Relaxed structures from a DFT study of CHCHCHCH adsorbed on Al-terminated θ-CuAl2(001)

They can include metastable forms and reference structures, such as a clean host or a free molecule. Learned potentials proposed many of the starting structures, and made any amorphous part.

A slab (Al64C4Cu24H4), relaxed in rev-vdW-DF2 with the first 48 atoms held:
96
Lattice="12.0884 0 0 0 12.0884 0 0 0 25" pbc="T T F"
Al 3.979 0.957 6
Al 10.023 0.957 6
Al 0.957 2.065 6
Al 7.001 2.065 6
Al 5.088 3.979 6
Al 11.132 3.979 6
Al 2.065 5.088 6
Al 8.11 5.088 6
Al 3.979 7.001 6
Al 10.023 7.001 6
Al 0.957 8.11 6
Al 7.001 8.11 6
Al 5.088 10.023 6
Al 11.132 10.023 6
Al 2.065 11.132 6
Al 8.11 11.132 6
Cu 0 0 7.218
Cu 6.044 0 7.218
Cu 3.022 3.022 7.218
Cu 9.066 3.022 7.218
Cu 0 6.044 7.218
Cu 6.044 6.044 7.218
Cu 3.022 9.066 7.218
Cu 9.066 9.066 7.218
Al 2.065 0.957 8.435
Al 8.11 0.957 8.435
Al 5.088 2.065 8.435
Al 11.132 2.065 8.435
Al 0.957 3.979 8.435
Al 7.001 3.979 8.435
Al 3.979 5.088 8.435
Al 10.023 5.088 8.435
Al 2.065 7.001 8.435
Al 8.11 7.001 8.435
Al 5.088 8.11 8.435
Al 11.132 8.11 8.435
Al 0.957 10.023 8.435
Al 7.001 10.023 8.435
Al 3.979 11.132 8.435
Al 10.023 11.132 8.435
Cu 0 0 9.653
Cu 6.044 0 9.653
Cu 3.022 3.022 9.653
Cu 9.066 3.022 9.653
Cu 0 6.044 9.653
Cu 6.044 6.044 9.653
Cu 3.022 9.066 9.653
Cu 9.066 9.066 9.653
Al 3.98 0.96 10.805
Al 9.996 0.986 10.792
Al 0.958 2.079 10.829
Al 11.131 3.964 10.829
Al 2.093 5.058 10.792
Al 8.109 5.084 10.805
Al 3.975 6.966 10.777
Al 10.027 6.997 10.807
Al 7.001 8.141 10.778
Al 5.088 9.991 10.778
Al 2.062 11.136 10.807
Al 8.114 11.167 10.777
Al 6.978 2.054 10.9
Al 5.111 3.99 10.9
Al 0.956 8.099 10.866
Al 11.133 10.033 10.866
Cu 6.077 6.092 12.043
Cu 6.012 12.039 12.043
Cu 3.001 8.985 12.14
Cu 9.088 9.147 12.14
Cu 12.023 0.009 12.15
Cu 3.126 3.016 12.206
Cu 8.963 3.027 12.205
Cu 0.067 6.035 12.151
Al 2.051 0.894 13.105
Al 11.127 2.122 13.122
Al 0.96 3.92 13.121
Al 10.038 5.151 13.104
Al 2.412 6.63 13.063
Al 8.169 7.059 13.065
Al 5.122 8.117 13.1
Al 11.17 8.129 13.125
Al 0.92 10.003 13.125
Al 6.965 10.013 13.099
Al 3.919 11.074 13.064
Al 9.68 11.499 13.063
Al 4.817 1.667 13.416
Al 7.275 4.377 13.416
Al 7.68 1.236 13.537
Al 4.412 4.804 13.541
C 6.152 1.494 14.923
C 5.942 4.545 14.926
H 6.057 0.426 15.204
H 6.035 5.613 15.209
C 6.11 2.338 16.102
C 5.996 3.699 16.104
H 6.149 1.838 17.076
H 5.968 4.199 17.078

A slab (Al64C4Cu24H4), relaxed in rev-vdW-DF2 with the first 48 atoms held:
96
Lattice="12.0884 0 0 0 12.0884 0 0 0 25" pbc="T T F"
Al 3.979 0.957 6
Al 10.023 0.957 6
Al 0.957 2.065 6
Al 7.001 2.065 6
Al 5.088 3.979 6
Al 11.132 3.979 6
Al 2.065 5.088 6
Al 8.11 5.088 6
Al 3.979 7.001 6
Al 10.023 7.001 6
Al 0.957 8.11 6
Al 7.001 8.11 6
Al 5.088 10.023 6
Al 11.132 10.023 6
Al 2.065 11.132 6
Al 8.11 11.132 6
Cu 0 0 7.218
Cu 6.044 0 7.218
Cu 3.022 3.022 7.218
Cu 9.066 3.022 7.218
Cu 0 6.044 7.218
Cu 6.044 6.044 7.218
Cu 3.022 9.066 7.218
Cu 9.066 9.066 7.218
Al 2.065 0.957 8.435
Al 8.11 0.957 8.435
Al 5.088 2.065 8.435
Al 11.132 2.065 8.435
Al 0.957 3.979 8.435
Al 7.001 3.979 8.435
Al 3.979 5.088 8.435
Al 10.023 5.088 8.435
Al 2.065 7.001 8.435
Al 8.11 7.001 8.435
Al 5.088 8.11 8.435
Al 11.132 8.11 8.435
Al 0.957 10.023 8.435
Al 7.001 10.023 8.435
Al 3.979 11.132 8.435
Al 10.023 11.132 8.435
Cu 0 0 9.653
Cu 6.044 0 9.653
Cu 3.022 3.022 9.653
Cu 9.066 3.022 9.653
Cu 0 6.044 9.653
Cu 6.044 6.044 9.653
Cu 3.022 9.066 9.653
Cu 9.066 9.066 9.653
Al 3.993 0.966 10.812
Al 9.996 0.964 10.808
Al 0.922 2.075 10.791
Al 11.137 3.972 10.806
Al 2.094 5.09 10.793
Al 8.106 5.076 10.808
Al 3.996 6.978 10.8
Al 10.021 6.99 10.805
Al 6.979 8.132 10.802
Al 5.098 10.032 10.827
Al 11.14 10.018 10.843
Al 2.086 11.139 10.813
Al 8.106 11.166 10.8
Al 5.092 3.972 10.876
Al 0.973 8.103 10.868
Al 7.003 2.084 10.953
Cu 2.974 3.003 12.058
Cu 9.055 3.035 12.134
Cu 6.065 6.012 12.126
Cu 0.066 6.054 12.142
Cu 3.039 9.023 12.149
Cu 9.075 9.098 12.116
Cu 12.074 12.079 12.123
Cu 6.053 0.057 12.159
Al 9.837 11.319 13.03
Al 2.075 0.926 13.085
Al 11.135 2.072 13.127
Al 0.932 3.93 13.109
Al 10.085 5.146 13.096
Al 2.368 6.723 13.064
Al 8.159 7.044 13.079
Al 5.158 8.133 13.109
Al 11.167 8.148 13.114
Al 0.94 9.989 13.114
Al 6.994 10.04 13.124
Al 3.948 11.149 13.112
Al 4.927 1.977 13.27
Al 4.214 4.792 13.443
Al 7.993 1.113 13.503
Al 7.444 4.378 13.464
C 5.102 3.426 14.648
C 6.511 3.804 15.163
C 7.716 1.581 15.397
H 4.421 3.146 15.483
H 6.436 4.705 15.801
C 7.21 2.72 15.918
H 8.126 0.861 16.121
H 7.278 2.885 17.005

A slab (Al64C4Cu24H4), relaxed in rev-vdW-DF2 with the first 48 atoms held:
96
Lattice="12.0884 0 0 0 12.0884 0 0 0 25" pbc="T T F"
Al 3.979 0.957 6
Al 10.023 0.957 6
Al 0.957 2.065 6
Al 7.001 2.065 6
Al 5.088 3.979 6
Al 11.132 3.979 6
Al 2.065 5.088 6
Al 8.11 5.088 6
Al 3.979 7.001 6
Al 10.023 7.001 6
Al 0.957 8.11 6
Al 7.001 8.11 6
Al 5.088 10.023 6
Al 11.132 10.023 6
Al 2.065 11.132 6
Al 8.11 11.132 6
Cu 0 0 7.218
Cu 6.044 0 7.218
Cu 3.022 3.022 7.218
Cu 9.066 3.022 7.218
Cu 0 6.044 7.218
Cu 6.044 6.044 7.218
Cu 3.022 9.066 7.218
Cu 9.066 9.066 7.218
Al 2.065 0.957 8.435
Al 8.11 0.957 8.435
Al 5.088 2.065 8.435
Al 11.132 2.065 8.435
Al 0.957 3.979 8.435
Al 7.001 3.979 8.435
Al 3.979 5.088 8.435
Al 10.023 5.088 8.435
Al 2.065 7.001 8.435
Al 8.11 7.001 8.435
Al 5.088 8.11 8.435
Al 11.132 8.11 8.435
Al 0.957 10.023 8.435
Al 7.001 10.023 8.435
Al 3.979 11.132 8.435
Al 10.023 11.132 8.435
Cu 0 0 9.653
Cu 6.044 0 9.653
Cu 3.022 3.022 9.653
Cu 9.066 3.022 9.653
Cu 0 6.044 9.653
Cu 6.044 6.044 9.653
Cu 3.022 9.066 9.653
Cu 9.066 9.066 9.653
Al 10.005 0.959 10.813
Al 0.948 2.107 10.817
Al 6.993 2.076 10.809
Al 5.104 3.973 10.824
Al 2.085 5.113 10.77
Al 8.14 5.086 10.837
Al 9.997 7.009 10.844
Al 6.995 8.109 10.755
Al 5.093 9.995 10.777
Al 11.174 10.005 10.8
Al 2.099 11.148 10.797
Al 3.998 0.974 10.851
Al 11.123 4.008 10.853
Al 4.035 6.975 10.905
Al 1.007 8.084 10.871
Al 8.101 11.145 10.855
Cu 6.118 5.986 12.001
Cu 0.024 0.017 12.111
Cu 9.076 3.049 12.129
Cu 9.064 9.12 12.119
Cu 3.056 3.073 12.151
Cu 12.028 6.073 12.177
Cu 3.152 8.953 12.236
Cu 6.037 12.046 12.163
Al 2.195 6.74 13.049
Al 6.709 9.791 13.031
Al 2.09 0.973 13.104
Al 8.109 0.978 13.14
Al 5.196 2.147 13.083
Al 11.191 2.124 13.095
Al 0.963 4.002 13.129
Al 11.222 8.275 13.075
Al 1.055 10.05 13.127
Al 3.905 11.165 13.1
Al 9.994 11.23 13.081
Al 9.9 5.183 13.161
Al 7.889 7.28 13.197
Al 7.072 3.981 13.284
Al 4.251 4.993 13.379
Al 5.099 7.633 13.611
C 8.596 6.01 14.517
C 5.133 6.158 15.047
C 7.544 5.049 15.078
H 9.192 6.475 15.328
C 6.196 5.334 15.508
H 7.99 4.291 15.742
H 4.302 6.151 15.771
H 5.891 4.648 16.314

A slab (Al64C4Cu24H4), relaxed in rev-vdW-DF2 with the first 48 atoms held:
96
Lattice="12.0884 0 0 0 12.0884 0 0 0 25" pbc="T T F"
Al 3.979 0.957 6
Al 10.023 0.957 6
Al 0.957 2.065 6
Al 7.001 2.065 6
Al 5.088 3.979 6
Al 11.132 3.979 6
Al 2.065 5.088 6
Al 8.11 5.088 6
Al 3.979 7.001 6
Al 10.023 7.001 6
Al 0.957 8.11 6
Al 7.001 8.11 6
Al 5.088 10.023 6
Al 11.132 10.023 6
Al 2.065 11.132 6
Al 8.11 11.132 6
Cu 0 0 7.218
Cu 6.044 0 7.218
Cu 3.022 3.022 7.218
Cu 9.066 3.022 7.218
Cu 0 6.044 7.218
Cu 6.044 6.044 7.218
Cu 3.022 9.066 7.218
Cu 9.066 9.066 7.218
Al 2.065 0.957 8.435
Al 8.11 0.957 8.435
Al 5.088 2.065 8.435
Al 11.132 2.065 8.435
Al 0.957 3.979 8.435
Al 7.001 3.979 8.435
Al 3.979 5.088 8.435
Al 10.023 5.088 8.435
Al 2.065 7.001 8.435
Al 8.11 7.001 8.435
Al 5.088 8.11 8.435
Al 11.132 8.11 8.435
Al 0.957 10.023 8.435
Al 7.001 10.023 8.435
Al 3.979 11.132 8.435
Al 10.023 11.132 8.435
Cu 0 0 9.653
Cu 6.044 0 9.653
Cu 3.022 3.022 9.653
Cu 9.066 3.022 9.653
Cu 0 6.044 9.653
Cu 6.044 6.044 9.653
Cu 3.022 9.066 9.653
Cu 9.066 9.066 9.653
Al 3.95 0.934 10.77
Al 9.977 0.911 10.757
Al 6.979 2.034 10.839
Al 0.956 2.066 10.841
Al 5.101 3.963 10.814
Al 11.133 3.952 10.807
Al 2.091 5.114 10.825
Al 8.112 5.071 10.837
Al 3.996 7.018 10.826
Al 10.023 6.986 10.819
Al 0.955 8.137 10.804
Al 6.996 8.132 10.837
Al 11.136 10.026 10.825
Al 2.078 11.132 10.794
Al 5.092 10.01 10.872
Al 8.042 11.083 10.939
Cu 5.985 12.047 12.038
Cu 0.05 0.014 12.114
Cu 3 3.042 12.121
Cu 0.013 6.039 12.122
Cu 6.075 6.065 12.149
Cu 3.056 9.113 12.124
Cu 8.994 2.934 12.16
Cu 9.086 9.081 12.178
Al 10.009 11.332 13.021
Al 2.22 0.838 13.063
Al 5.012 2.001 13.119
Al 11.091 2.039 13.112
Al 0.865 3.905 13.076
Al 6.883 3.877 13.095
Al 10.047 4.999 13.136
Al 3.954 5.143 13.098
Al 8.25 6.899 13.069
Al 2.1 7.013 13.102
Al 5.099 8.12 13.131
Al 11.239 8.166 13.084
Al 0.996 10.04 13.131
Al 7.828 0.887 13.386
Al 4.114 11.104 13.392
Al 7.418 10.22 13.647
C 5.904 9.23 14.531
C 5.175 10.433 15.149
C 7.297 11.727 15.058
H 6.338 8.592 15.332
C 6.02 11.503 15.603
H 8 0.158 15.73
H 4.338 10.21 15.832
H 5.641 0.051 16.418

A slab (Al64C4Cu24H4), relaxed in rev-vdW-DF2 with the first 48 atoms held:
96
Lattice="12.0884 0 0 0 12.0884 0 0 0 25" pbc="T T F"
Al 3.979 0.957 6
Al 10.023 0.957 6
Al 0.957 2.065 6
Al 7.001 2.065 6
Al 5.088 3.979 6
Al 11.132 3.979 6
Al 2.065 5.088 6
Al 8.11 5.088 6
Al 3.979 7.001 6
Al 10.023 7.001 6
Al 0.957 8.11 6
Al 7.001 8.11 6
Al 5.088 10.023 6
Al 11.132 10.023 6
Al 2.065 11.132 6
Al 8.11 11.132 6
Cu 0 0 7.218
Cu 6.044 0 7.218
Cu 3.022 3.022 7.218
Cu 9.066 3.022 7.218
Cu 0 6.044 7.218
Cu 6.044 6.044 7.218
Cu 3.022 9.066 7.218
Cu 9.066 9.066 7.218
Al 2.065 0.957 8.435
Al 8.11 0.957 8.435
Al 5.088 2.065 8.435
Al 11.132 2.065 8.435
Al 0.957 3.979 8.435
Al 7.001 3.979 8.435
Al 3.979 5.088 8.435
Al 10.023 5.088 8.435
Al 2.065 7.001 8.435
Al 8.11 7.001 8.435
Al 5.088 8.11 8.435
Al 11.132 8.11 8.435
Al 0.957 10.023 8.435
Al 7.001 10.023 8.435
Al 3.979 11.132 8.435
Al 10.023 11.132 8.435
Cu 0 0 9.653
Cu 6.044 0 9.653
Cu 3.022 3.022 9.653
Cu 9.066 3.022 9.653
Cu 0 6.044 9.653
Cu 6.044 6.044 9.653
Cu 3.022 9.066 9.653
Cu 9.066 9.066 9.653
Al 10.03 0.966 10.815
Al 6.989 2.116 10.766
Al 5.075 4.013 10.811
Al 11.138 3.956 10.767
Al 2.076 5.089 10.843
Al 8.139 5.119 10.787
Al 3.973 6.98 10.839
Al 10.035 7.004 10.823
Al 0.963 8.124 10.815
Al 6.995 8.165 10.805
Al 11.16 10.021 10.824
Al 5.065 10.056 10.845
Al 2.072 11.131 10.795
Al 8.132 11.159 10.799
Al 3.929 0.962 10.856
Al 0.966 2.059 10.855
Cu 0.012 0.015 12.139
Cu 6.016 0.015 12.121
Cu 9.049 3.022 12.107
Cu 0.018 6.066 12.123
Cu 6.091 6.124 12.098
Cu 9.101 9.082 12.114
Cu 3.02 3.08 12.162
Cu 3.037 9.042 12.152
Al 5.328 2.197 12.974
Al 2.166 6.884 13.037
Al 5.233 8.257 13.05
Al 8.124 0.925 13.08
Al 11.093 2.072 13.093
Al 0.768 3.98 13.115
Al 10.02 5.082 13.104
Al 8.204 6.988 13.083
Al 11.21 8.18 13.101
Al 0.983 10.034 13.138
Al 9.993 11.174 13.1
Al 3.817 11.251 13.078
Al 7.116 4.126 13.168
Al 7.071 10.098 13.15
Al 4.348 4.918 13.287
Al 1.922 0.985 13.391
C 2.475 2.703 14.232
C 3.102 5.792 14.565
H 3.47 2.564 14.708
C 1.701 3.714 15.042
H 3.49 6.631 15.167
C 2.11 5.026 15.279
H 0.937 3.326 15.726
H 1.556 5.547 16.074
